Relaxed structures from a DFT study of Ti on Hf's site in HfSiO4 (I41/amd)

They can include metastable forms and reference structures, such as a clean host or a free molecule. Learned potentials proposed many of the starting structures, and made any amorphous part.

A periodic cell (Hf29O120Si30Ti, charge -2, net moment 2 μB), relaxed in DD-r2SCAN (26.9% exact exchange):
180
Lattice="9.8282 3.2761 8.9057 3.2761 -9.8282 -8.9057 -3.2761 9.8282 -8.9057" pbc="T T T"
O -0.002 1.204 -15.93
Si -0.004 0.014 -14.85
O 1.201 -3.274 -14.428
O 1.205 0.009 -13.783
Hf 3.276 0.001 -13.362
Si -0.003 3.256 -13.36
O 3.275 -2.061 -12.981
O 3.297 2.074 -12.934
O -0.002 2.066 -12.265
O -0.006 4.477 -12.301
Si 3.276 -3.269 -11.898
Hf 0.003 -0.005 -11.875
Si 3.277 3.287 -11.873
O 2.071 0.025 -11.476
O 4.482 0.019 -11.474
O -2.069 6.552 -11.446
O 2.012 -3.272 -10.933
O 4.54 -3.274 -10.933
O 2.065 3.302 -10.813
O 4.488 3.309 -10.812
Si 3.275 -6.544 -10.37
Si 3.277 0.049 -10.395
Hf -0.003 3.274 -10.396
Hf 6.551 3.276 -10.391
O 6.56 -1.196 -9.983
O 0.001 1.211 -9.964
O 6.546 1.212 -9.972
O -0.004 5.342 -9.975
O 3.274 -7.81 -9.368
O 3.278 1.287 -9.367
O 3.276 -5.403 -9.264
O 3.274 -1.093 -9.299
O 3.278 5.353 -9.314
Ti 3.276 -3.184 -9.019
Hf 3.276 -9.82 -8.902
Si 0 -0.002 -8.903
Si 6.55 0.001 -8.907
Hf 3.273 3.283 -8.897
Si 0 6.549 -8.908
O 1.154 -3.297 -8.523
O 5.398 -3.293 -8.524
O 1.203 3.28 -8.49
O 5.345 3.28 -8.487
O 7.755 3.27 -8.488
O 5.361 -6.575 -7.823
O 1.195 0.014 -7.826
O 5.357 0.016 -7.828
O 7.763 -0.004 -7.844
O 1.208 6.547 -7.841
O -1.208 6.551 -7.842
Hf 3.275 -6.505 -7.438
Si 6.549 -3.281 -7.431
Hf 3.276 -0.064 -7.444
Si -0.004 3.271 -7.423
Si 6.55 3.273 -7.419
Hf 3.278 6.551 -7.415
O 3.273 2.055 -7.012
O 9.825 2.067 -6.997
O 3.276 4.477 -6.994
O 3.277 -2.055 -6.938
O 3.274 -4.628 -6.761
O -0.009 2.067 -6.352
O 6.56 2.066 -6.352
O -0.003 4.482 -6.364
O 0.001 8.619 -6.37
O 6.548 -4.482 -6.344
O 6.554 -2.073 -6.349
O 6.536 4.477 -6.348
Hf 6.539 -6.55 -5.934
Si 3.276 -3.288 -5.931
Hf 0.008 -0.007 -5.936
Hf 6.547 -0.007 -5.938
Si 3.275 3.254 -5.941
Hf -0.001 6.552 -5.937
Hf 6.561 6.552 -5.934
O 4.502 -6.632 -5.486
O 2.061 0.008 -5.504
O 4.495 0.01 -5.504
O 8.619 -0.003 -5.531
O 2.074 6.55 -5.522
O 8.596 6.471 -5.484
O 4.484 6.552 -5.531
O 8.621 -3.285 -4.873
O 2.067 3.266 -4.872
O 4.483 3.254 -4.872
O 8.618 3.293 -4.873
O 2.07 9.826 -4.872
O 2.069 -3.244 -4.833
O 4.483 -3.244 -4.833
Hf 6.541 -3.273 -4.458
Si 3.278 0.002 -4.453
Si 9.82 0.001 -4.451
Hf 6.55 3.276 -4.452
Si 3.284 6.55 -4.451
Hf -0.001 3.284 -4.444
O 0 5.35 -4.076
O 6.548 -5.339 -4.039
O 6.567 -1.206 -4.03
O -0.006 1.207 -4.03
O 6.568 1.208 -4.033
O 6.521 5.339 -4.025
O 6.545 7.757 -4.029
O 9.836 -5.344 -3.387
O 3.281 -1.197 -3.373
O 9.799 -1.217 -3.402
O 3.273 1.209 -3.381
O 9.799 1.221 -3.405
O 3.306 5.33 -3.404
O 3.305 7.769 -3.403
Hf 3.276 -3.275 -2.98
Hf 9.832 -3.268 -2.968
Si 6.571 0.002 -2.963
Hf 3.269 3.28 -2.968
Si 6.532 6.55 -2.961
Hf 3.274 9.82 -2.972
O 7.759 -3.284 -2.552
O 11.9 -3.265 -2.555
O 1.202 3.285 -2.556
O 5.345 3.263 -2.553
O 7.757 3.284 -2.553
O 5.345 9.836 -2.551
O 5.344 -3.276 -2.54
O 1.21 -0.019 -1.907
O 5.351 0.003 -1.907
O 7.769 0.002 -1.889
O 5.335 6.555 -1.886
O 7.752 6.55 -1.905
Si 6.555 -3.274 -1.482
Hf 3.278 -0.001 -1.49
Hf 9.879 -0.005 -1.459
Si 6.551 3.276 -1.485
Hf 3.226 6.547 -1.459
Si 6.549 9.83 -1.481
O 9.834 -4.49 -1.065
O 3.279 -2.069 -1.064
O 9.81 -2.085 -1.077
O 3.273 2.062 -1.064
O 9.82 2.079 -1.076
O 3.293 4.467 -1.077
O 6.551 -2.066 -0.416
O 6.551 2.071 -0.417
O 6.554 4.482 -0.417
O 6.552 8.622 -0.414
O 6.549 11.034 -0.41
Si 9.827 -3.28 0.001
Hf 6.561 0.001 -0.004
Si 3.277 3.272 0.002
Hf 6.544 6.553 -0.003
O 2.072 -0.002 0.413
O 4.485 0.004 0.41
O 8.619 6.548 0.412
O 8.581 -0.001 0.452
O 4.524 6.55 0.452
O 8.613 -3.276 1.062
O 11.018 -3.3 1.083
O 4.491 3.279 1.064
O 8.615 3.269 1.066
Si 3.28 0.003 1.478
Si 9.831 -0.006 1.475
Hf 6.551 3.276 1.486
Hf 6.55 9.83 1.488
O 6.54 -1.21 1.904
O 6.538 1.211 1.904
O 6.569 5.341 1.905
O 6.566 7.761 1.906
O 9.83 -1.207 2.565
O 3.291 1.204 2.553
O 9.828 1.202 2.556
Si 6.552 0.001 2.967
Si 6.554 6.551 2.969
O 5.345 3.282 3.385
O 7.76 3.271 3.386
O 7.76 0.009 4.032
O 7.761 6.551 4.038
Hf 9.84 0 4.449
Si 6.552 3.276 4.453
O 9.823 2.068 4.868
O 6.547 2.069 5.519
Si 9.826 3.272 5.939
O 8.615 3.256 7

A periodic cell (Hf29O120Si30Ti), relaxed in r2SCAN:
180
Lattice="9.8719 3.2906 8.956 3.2906 -9.8719 -8.956 -3.2906 9.8719 -8.956" pbc="T T T"
O 0.002 1.225 -16.008
Si 0.002 0.01 -14.93
O 1.214 -3.289 -14.512
O 1.216 0.007 -13.852
Hf 3.293 -0.006 -13.432
Si -0.002 3.292 -13.434
O 3.291 -2.081 -13.008
O 3.288 2.067 -13.016
O -0.003 2.076 -12.36
O -0.002 4.505 -12.355
Si 3.29 -3.291 -11.92
Hf 0.001 -0.001 -11.941
Si 3.287 3.28 -11.939
O 2.077 -0.029 -11.521
O 4.506 -0.027 -11.521
O -2.076 6.585 -11.526
O 2.073 3.274 -10.861
O 4.501 3.274 -10.861
O 2.088 -3.291 -10.834
O 4.492 -3.291 -10.834
Si 3.289 -6.519 -10.444
Si 3.291 -0.063 -10.444
Hf -0.01 3.291 -10.447
Hf 6.581 3.29 -10.448
O 6.578 -1.215 -10.03
O -0.004 1.214 -10.034
O 6.583 1.214 -10.032
O -0.002 5.366 -10.032
O 3.29 -7.74 -9.369
O 3.289 -5.284 -9.374
O 3.291 -1.298 -9.374
O 3.29 1.158 -9.369
O 3.287 5.353 -9.374
Hf 3.294 -9.848 -8.958
Ti 3.29 -3.291 -8.956
Si -0.001 0 -8.956
Si 6.581 0 -8.955
Hf 3.286 3.266 -8.958
Si -0.001 6.581 -8.956
O 1.297 -3.29 -8.537
O 5.283 -3.292 -8.537
O 1.206 3.285 -8.54
O 5.365 3.284 -8.54
O 7.796 3.297 -8.54
O 5.366 -6.579 -7.881
O 1.214 -0.003 -7.881
O 5.365 -0.003 -7.882
O 7.795 0.003 -7.878
O -1.215 6.583 -7.88
O 1.214 6.58 -7.88
Hf 3.29 -6.557 -7.468
Si 6.518 -3.292 -7.468
Hf 3.29 -0.025 -7.468
Si -0.011 3.291 -7.464
Si 6.581 3.29 -7.463
Hf 3.29 6.572 -7.464
O 3.29 -4.492 -7.077
O 3.29 -2.089 -7.077
O 3.288 2.065 -7.051
O 9.874 2.086 -7.05
O 3.287 4.495 -7.051
O 6.554 -4.507 -6.39
O 6.552 -2.077 -6.391
O -0.006 2.076 -6.388
O 6.58 2.075 -6.387
O -0.005 4.505 -6.385
O 6.581 4.505 -6.387
O 0.004 8.657 -6.385
Hf 6.579 -6.584 -5.971
Si 3.29 -3.291 -5.991
Hf 0.001 0.002 -5.971
Hf 6.58 -0.002 -5.97
Si 3.287 3.28 -5.974
Hf -0.001 6.581 -5.966
Hf 6.581 6.583 -5.97
O 4.503 -6.573 -5.555
O 2.077 -0.009 -5.555
O 4.504 -0.01 -5.556
O 8.657 0.002 -5.552
O 2.076 6.579 -5.556
O 4.504 6.578 -5.552
O 8.657 6.591 -5.556
O 2.081 -3.29 -4.904
O 4.499 -3.291 -4.904
O 8.648 -3.288 -4.895
O 2.073 3.284 -4.896
O 4.503 3.287 -4.896
O 8.659 3.294 -4.896
O 2.082 9.872 -4.898
Hf 6.574 -3.294 -4.479
Si 3.291 -0.002 -4.478
Si 9.873 0.001 -4.477
Hf -0.004 3.297 -4.476
Hf 6.581 3.29 -4.478
Si 3.288 6.58 -4.477
O 6.581 -5.373 -4.057
O 6.588 -1.217 -4.06
O 0.002 1.223 -4.06
O 6.584 1.212 -4.059
O -0.001 5.372 -4.052
O 6.577 5.369 -4.059
O 6.574 7.798 -4.06
O 9.869 -5.367 -3.401
O 3.292 -1.214 -3.399
O 9.88 -1.213 -3.4
O 3.293 1.214 -3.404
O 9.881 1.214 -3.4
O 3.28 5.367 -3.4
O 3.282 7.794 -3.4
Hf 3.29 -3.291 -2.99
Hf 9.869 -3.289 -2.984
Si 0.002 0.01 -2.983
Si 6.591 -0.003 -2.982
Hf 3.288 3.291 -2.985
Si 6.57 6.584 -2.982
Hf 3.292 9.87 -2.984
O 5.366 -3.295 -2.57
O 7.795 -3.296 -2.567
O 11.946 -3.264 -2.565
O 1.213 3.319 -2.565
O 5.366 3.291 -2.569
O 7.796 3.29 -2.569
O 5.367 9.877 -2.567
O 1.216 0.016 -1.905
O 5.376 -0.003 -1.905
O 7.806 -0.003 -1.904
O 5.355 6.583 -1.904
O 7.785 6.584 -1.905
Si 6.58 -3.301 -1.491
Hf 3.299 0 -1.491
Hf 9.896 0 -1.487
Si 6.581 3.29 -1.492
Hf 3.265 6.581 -1.487
Si 6.581 9.882 -1.491
O 9.869 -4.505 -1.076
O 3.291 -2.076 -1.076
O 9.874 -2.076 -1.074
O 3.293 2.076 -1.078
O 9.875 2.075 -1.074
O 3.287 4.506 -1.074
O 6.586 -2.085 -0.415
O 6.587 2.075 -0.416
O 6.574 4.506 -0.416
O 6.576 8.666 -0.415
O 6.584 11.1 -0.418
Si 9.871 -3.291 0.001
Hf 6.605 -0.005 0.003
Si 3.29 3.29 0
Hf 6.557 6.585 0.003
O 2.084 0.005 0.416
O 4.518 -0.003 0.418
O 8.713 -0.001 0.413
O 4.448 6.581 0.413
O 8.643 6.584 0.418
O 8.657 -3.294 1.078
O 11.086 -3.287 1.074
O 4.505 3.288 1.077
O 8.657 3.293 1.077
Si 3.3 -0.001 1.492
Si 9.934 0.001 1.488
Hf 6.581 3.29 1.492
Hf 6.581 9.881 1.492
O 6.597 -1.217 1.906
O 6.597 1.211 1.906
O 6.564 5.37 1.906
O 6.565 7.798 1.906
O 9.9 -1.214 2.565
O 3.295 1.214 2.568
O 9.898 1.216 2.566
Si 6.591 -0.003 2.984
Si 6.571 6.584 2.984
O 5.366 3.288 3.402
O 7.795 3.293 3.402
O 7.804 -0.003 4.061
O 7.789 6.581 4.058
Hf 9.878 0.003 4.477
Si 6.581 3.29 4.478
O 9.871 2.082 4.899
O 6.583 2.076 5.555
O 8.66 3.307 7.051

A periodic cell (Hf29O120Si30Ti, charge -1, net moment 1 μB), relaxed in r2SCAN:
180
Lattice="9.8719 3.2906 8.956 3.2906 -9.8719 -8.956 -3.2906 9.8719 -8.956" pbc="T T T"
O 0 1.225 -16.01
Si 0 0.015 -14.931
O 1.213 -3.288 -14.509
O 1.215 0.008 -13.855
Hf 3.291 -0.004 -13.429
Si -0.003 3.291 -13.44
O 3.29 -2.079 -13.016
O 3.29 2.076 -13.017
O -0.003 2.078 -12.359
O -0.003 4.504 -12.358
Si 3.29 -3.291 -11.923
Hf 0.003 -0.001 -11.942
Si 3.288 3.289 -11.94
O 2.077 -0.001 -11.53
O 4.504 -0.001 -11.529
O -2.075 6.583 -11.524
O 2.069 -3.29 -10.872
O 4.511 -3.291 -10.872
O 2.072 3.292 -10.867
O 4.504 3.292 -10.866
Hf -0.006 3.292 -10.452
Si 3.29 -6.563 -10.443
Si 3.291 -0.018 -10.443
Hf 6.581 3.291 -10.45
O 6.592 -1.206 -10.035
O -0.003 1.22 -10.031
O 6.582 1.219 -10.03
O -0.003 5.367 -10.032
O 3.29 -7.801 -9.388
O 3.29 -5.373 -9.362
O 3.291 -1.208 -9.362
O 3.29 1.22 -9.388
O 3.288 5.361 -9.371
Hf 3.293 -9.859 -8.953
Ti 3.29 -3.291 -8.956
Si 6.585 0.003 -8.955
Hf 3.288 3.278 -8.953
Si -0.001 6.581 -8.956
O 1.208 -3.29 -8.55
O 5.372 -3.291 -8.55
O 1.209 3.292 -8.539
O 5.366 3.29 -8.538
O 7.795 3.291 -8.538
O 5.375 -6.593 -7.876
O 1.205 0.011 -7.876
O 5.377 0.01 -7.875
O 7.801 0.002 -7.88
O -1.215 6.583 -7.88
O 1.214 6.579 -7.88
Hf 3.289 -6.54 -7.49
Si 6.562 -3.291 -7.468
Hf 3.291 -0.041 -7.49
Si -0.006 3.292 -7.463
Si 6.581 3.29 -7.462
Hf 3.288 6.575 -7.46
O 3.29 2.065 -7.054
O 3.29 -4.512 -7.04
O 3.291 -2.069 -7.04
O 9.872 2.083 -7.044
O 3.289 4.498 -7.044
O 6.58 -4.505 -6.382
O 6.58 -2.078 -6.382
O -0.007 2.078 -6.387
O 6.586 2.077 -6.385
O -0.003 4.507 -6.388
O 6.576 4.504 -6.385
O 0.002 8.655 -6.388
Hf 6.575 -6.58 -5.971
Si 3.29 -3.291 -5.988
Hf 0.005 -0.001 -5.971
Hf 6.579 -0.004 -5.969
Si 3.29 3.275 -5.975
Hf -0.001 6.581 -5.96
Hf 6.582 6.585 -5.969
O 4.506 -6.579 -5.552
O 2.074 -0.003 -5.552
O 4.511 -0.002 -5.551
O 8.659 0.002 -5.552
O 2.076 6.578 -5.553
O 4.503 6.579 -5.552
O 8.65 6.583 -5.551
O 2.079 -3.291 -4.895
O 4.501 -3.291 -4.895
O 8.657 -3.291 -4.894
O 2.074 3.282 -4.899
O 4.504 3.282 -4.897
O 8.657 3.299 -4.897
O 2.076 9.871 -4.896
Hf 6.576 -3.291 -4.482
Si 3.293 -0.001 -4.484
Si 9.872 0.002 -4.472
Hf -0.001 3.295 -4.473
Hf 6.581 3.291 -4.478
Si 3.289 6.579 -4.472
O 6.58 -5.367 -4.059
O 6.589 -1.216 -4.057
O -0.001 1.215 -4.061
O 6.59 1.214 -4.058
O -0.001 5.37 -4.06
O 6.572 5.367 -4.058
O 6.572 7.797 -4.057
O 9.872 -5.366 -3.402
O 3.293 -1.214 -3.402
O 9.874 -1.217 -3.404
O 3.292 1.212 -3.403
O 9.874 1.221 -3.404
O 3.288 5.36 -3.404
O 3.288 7.798 -3.404
Hf 3.29 -3.291 -2.995
Hf 9.872 -3.285 -2.984
Si 0.001 0.001 -2.984
Si 6.596 -0.001 -2.98
Hf 3.287 3.292 -2.986
Si 6.566 6.582 -2.98
Hf 3.289 9.866 -2.984
O 5.364 -3.293 -2.568
O 7.793 -3.298 -2.568
O 11.948 -3.29 -2.573
O 1.212 3.291 -2.574
O 5.367 3.286 -2.57
O 7.795 3.295 -2.57
O 5.368 9.878 -2.568
O 1.218 -0.001 -1.91
O 5.373 -0.001 -1.911
O 7.806 0 -1.902
O 5.355 6.581 -1.902
O 7.788 6.582 -1.911
Si 6.58 -3.296 -1.492
Hf 3.296 -0.002 -1.496
Hf 9.912 0.001 -1.465
Si 6.581 3.29 -1.493
Hf 3.249 6.58 -1.465
Si 6.582 9.877 -1.492
O 9.87 -4.51 -1.074
O 3.292 -2.076 -1.076
O 9.86 -2.085 -1.079
O 3.292 2.07 -1.075
O 9.862 2.086 -1.08
O 3.3 4.495 -1.08
O 6.579 -2.081 -0.416
O 6.581 2.076 -0.417
O 6.58 4.505 -0.417
O 6.582 8.662 -0.416
O 6.583 11.091 -0.415
Si 9.867 -3.293 0.001
Hf 6.594 -0.003 -0.002
Si 3.293 3.286 0
Si 9.869 3.295 0
Hf 6.568 6.584 -0.002
O 2.08 -0.002 0.417
O 4.51 -0.003 0.416
O 8.651 0 0.432
O 4.51 6.581 0.432
O 8.652 6.584 0.416
O 8.651 -3.293 1.076
O 11.075 -3.301 1.081
O 4.509 3.289 1.075
O 8.653 3.292 1.075
Si 3.295 -0.001 1.493
Si 9.89 0 1.488
Hf 6.581 3.291 1.494
Hf 6.582 9.877 1.496
O 6.579 -1.218 1.911
O 6.58 1.214 1.911
O 6.582 5.367 1.911
O 6.582 7.799 1.911
O 9.872 -1.213 2.574
O 3.297 1.212 2.569
O 9.873 1.214 2.574
Si 6.582 -0.002 2.985
Si 6.579 6.583 2.985
O 5.366 3.292 3.403
O 7.796 3.289 3.403
O 7.796 0 4.062
O 7.795 6.582 4.06
Hf 9.876 0.001 4.474
Si 6.581 3.29 4.478
O 9.872 2.076 4.897
O 6.58 2.075 5.554
O 8.657 3.289 7.046

A periodic cell (Hf29O120Si30Ti, charge -2, net moment 2 μB), relaxed in r2SCAN:
180
Lattice="9.8719 3.2906 8.956 3.2906 -9.8719 -8.956 -3.2906 9.8719 -8.956" pbc="T T T"
O -0.002 1.212 -16.022
Si -0.003 0.014 -14.934
O 1.209 -3.29 -14.512
O 1.213 0.01 -13.859
Hf 3.291 0.001 -13.437
Si -0.003 3.271 -13.435
O 3.29 -2.069 -13.051
O 3.311 2.081 -13.009
O -0.006 4.5 -12.369
O -0.002 2.073 -12.333
Si 3.291 -3.285 -11.962
Hf 0.003 -0.004 -11.942
Si 3.292 3.301 -11.94
O 2.079 0.023 -11.541
O 4.504 0.018 -11.54
O -2.076 6.582 -11.514
O 2.026 -3.293 -10.978
O 4.555 -3.295 -10.978
O 2.071 3.315 -10.872
O 4.51 3.322 -10.871
Si 3.292 0.046 -10.453
Hf -0.004 3.289 -10.454
Si 3.289 -6.567 -10.426
Hf 6.58 3.291 -10.449
O 6.588 -1.203 -10.042
O 0.001 1.219 -10.022
O 6.575 1.22 -10.03
O -0.004 5.364 -10.034
O 3.289 -7.841 -9.417
O 3.289 -1.107 -9.351
O 3.292 1.29 -9.415
O 3.292 5.373 -9.365
O 3.29 -5.415 -9.314
Ti 3.29 -3.196 -9.083
Hf 3.291 -9.861 -8.952
Si -0.001 -0.001 -8.954
Si 6.58 0.002 -8.958
Si 0 6.578 -8.959
Hf 3.288 3.295 -8.947
O 1.174 -3.307 -8.574
O 5.407 -3.304 -8.574
O 1.209 3.294 -8.54
O 5.367 3.295 -8.537
O 7.792 3.285 -8.538
O 5.383 -6.605 -7.865
O 1.202 0.014 -7.868
O 5.378 0.016 -7.871
O 7.8 -0.004 -7.887
O -1.216 6.58 -7.884
O 1.215 6.576 -7.883
Hf 3.289 -6.534 -7.481
Si 6.57 -3.295 -7.476
Hf 3.291 -0.065 -7.487
Si -0.006 3.285 -7.465
Si 6.579 3.288 -7.461
Hf 3.293 6.579 -7.458
O 3.287 2.061 -7.053
O 3.291 -2.068 -6.99
O 9.869 2.074 -7.038
O 3.29 4.499 -7.035
O 3.289 -4.648 -6.81
O 6.571 -4.504 -6.38
O 6.58 -2.08 -6.384
O -0.009 2.074 -6.386
O 6.589 2.073 -6.386
O -0.003 4.504 -6.397
O 6.565 4.499 -6.382
O 0.002 8.655 -6.402
Hf 6.568 -6.579 -5.968
Si 3.291 -3.304 -5.968
Hf 0.007 -0.007 -5.969
Hf 6.576 -0.008 -5.971
Si 3.289 3.268 -5.974
Hf -0.001 6.581 -5.971
Hf 6.59 6.581 -5.968
O 8.655 -0.002 -5.564
O 2.081 6.579 -5.555
O 4.506 6.582 -5.563
O 4.524 -6.66 -5.519
O 2.068 0.005 -5.538
O 4.517 0.007 -5.537
O 8.632 6.501 -5.517
O 2.077 -3.258 -4.862
O 4.505 -3.259 -4.862
O 8.656 -3.299 -4.9
O 2.073 3.28 -4.898
O 4.504 3.268 -4.898
O 8.654 3.307 -4.899
O 2.078 9.869 -4.898
Hf 6.57 -3.288 -4.483
Si 3.292 0.001 -4.479
Si 9.865 0.001 -4.477
Hf -0.001 3.298 -4.469
Hf 6.578 3.29 -4.477
Si 3.298 6.578 -4.476
O 6.577 -5.361 -4.064
O 6.597 -1.213 -4.055
O -0.005 1.215 -4.054
O 6.597 1.216 -4.058
O 0 5.372 -4.098
O 6.573 7.794 -4.054
O 6.549 5.36 -4.049
O 9.879 -5.365 -3.404
O 3.295 -1.205 -3.39
O 9.844 -1.225 -3.42
O 3.288 1.216 -3.399
O 9.848 1.227 -3.421
O 3.319 5.352 -3.421
O 3.314 7.804 -3.419
Hf 3.291 -3.289 -2.997
Hf 9.875 -3.283 -2.985
Si 6.6 0.002 -2.979
Hf 3.283 3.295 -2.984
Si 6.561 6.58 -2.978
Hf 3.289 9.864 -2.989
O 5.366 -3.291 -2.558
O 7.795 -3.299 -2.568
O 11.951 -3.276 -2.571
O 1.209 3.303 -2.571
O 5.366 3.277 -2.569
O 7.794 3.299 -2.569
O 5.367 9.88 -2.568
O 1.218 -0.018 -1.915
O 5.373 0.003 -1.916
O 7.806 0.003 -1.898
O 5.356 6.585 -1.895
O 7.788 6.58 -1.914
Si 6.584 -3.29 -1.49
Hf 3.294 -0.001 -1.497
Hf 9.922 -0.003 -1.467
Si 6.58 3.29 -1.494
Hf 3.24 6.578 -1.467
Si 6.578 9.875 -1.49
O 9.877 -4.512 -1.073
O 3.294 -2.076 -1.072
O 9.856 -2.092 -1.085
O 3.288 2.069 -1.072
O 9.865 2.088 -1.085
O 3.305 4.489 -1.085
O 6.58 -2.074 -0.416
O 6.581 2.078 -0.417
O 6.582 4.504 -0.418
O 6.581 8.659 -0.415
O 6.579 11.086 -0.411
Si 9.871 -3.295 0.002
Hf 6.593 0 -0.004
Si 3.291 3.287 0.002
Hf 6.57 6.582 -0.003
O 2.08 -0.002 0.414
O 4.509 0.003 0.411
O 8.624 -0.002 0.45
O 8.654 6.578 0.414
O 4.539 6.579 0.45
O 8.649 -3.29 1.07
O 11.069 -3.315 1.091
O 4.513 3.293 1.072
O 8.652 3.283 1.074
Si 3.296 0.002 1.487
Si 9.883 -0.006 1.481
Hf 6.58 3.291 1.495
Hf 6.579 9.874 1.495
O 6.571 -1.217 1.913
O 6.57 1.218 1.913
O 6.596 5.363 1.914
O 6.592 7.798 1.914
O 9.879 -1.214 2.579
O 3.307 1.211 2.57
O 9.875 1.21 2.571
Si 6.583 0 2.984
Si 6.582 6.58 2.986
O 5.366 3.297 3.402
O 7.796 3.286 3.403
O 7.798 0.007 4.056
O 7.796 6.581 4.062
Hf 9.885 0 4.474
Si 6.581 3.291 4.478
O 9.866 2.076 4.894
O 6.576 2.076 5.552
Si 9.87 3.288 5.973
O 8.652 3.273 7.042
